K2CdGeSe2S2 (C2)

This crystal was built from K2CdGeSe4 (I-42m; itself a constructed crystal) by replacing 50% of the Se by S in an ordered pattern.

How was it computed?
The geometry is from HSE06 (VASP, 500 eV cutoff) under symmetry constraints. Values from r2SCAN (VASP) and the machine-learned potential PET-OMat-S follow a separate relaxation.

Computing times, on virtual CPUs of a shared Intel Xeon server
Method | k-points | One run
HSE06 (VASP) | 3×3×3 | not given
r2SCAN (VASP) | 5×5×5 | not given
SCAN (GPAW) | 5×5×5 | 12 min on 2 CPUs
mTASK (VASP) | 5×5×5 | not given
B3LYP (VASP) | 3×3×3 | not given
PET-OMat-S | n/a | under 1 s on 1 CPU
One run is the wall time to compute the 8-atom cell from scratch, at fixed geometry with those k-points, plus any analysis of its bands, orbitals and charges, which differs between methods. Semilocal runs correct the energies, forces and stresses of HSE06 (VASP) for a coarse k-mesh, and a single run's time leaves them out.

The formation energy's elemental references include the S8 molecule. The HSE06 k-mesh is coarse, which can put its gap about 0.05 eV off.

Where are the atoms?
The crystal is monoclinic (C2). Its primitive cell in JSON:
{"lattice_angstrom": [[-3.9633, 4.002, 3.3506], [4.0011, -4.002, 3.3946], [3.9633, 4.002, -3.3506]], "species": ["K", "K", "Ge", "Se", "Se", "S", "S", "Cd"], "fractional": [[0.0107, 0.5, 0.5107], [0.4839, 0.0, 0.4839], [0.4981, 0.5, 0.9981], [0.4488, 0.1196, 0.9975], [0.8778, 0.8804, 0.3292], [0.1339, 0.4425, 0.9989], [0.5564, 0.5575, 0.6914], [0.9904, 0.0, 0.9904]]}

What does the calculation predict?
Band gap (eV): HSE06 gives 3.35, r2SCAN gives 2.59
Formation energy (eV/atom): HSE06 gives −0.916, r2SCAN gives −0.988, PET-OMat-S gives −0.826
Volume per atom (Å³): HSE06 gives 26.87, r2SCAN gives 26.30, PET-OMat-S gives 27.56
Bulk modulus (GPa): PET-OMat-S gives 21

In HSE06 the valence edge is mainly Se p and S p.

What is known of its stability?
At 0 K, PET-OMat-S finds no imaginary vibration in a supercell of 64 atoms. Its HSE06 energy of mixing from K2CdGeSe4 and K2CdGeS4 in the I-42m structure is +4 meV/atom.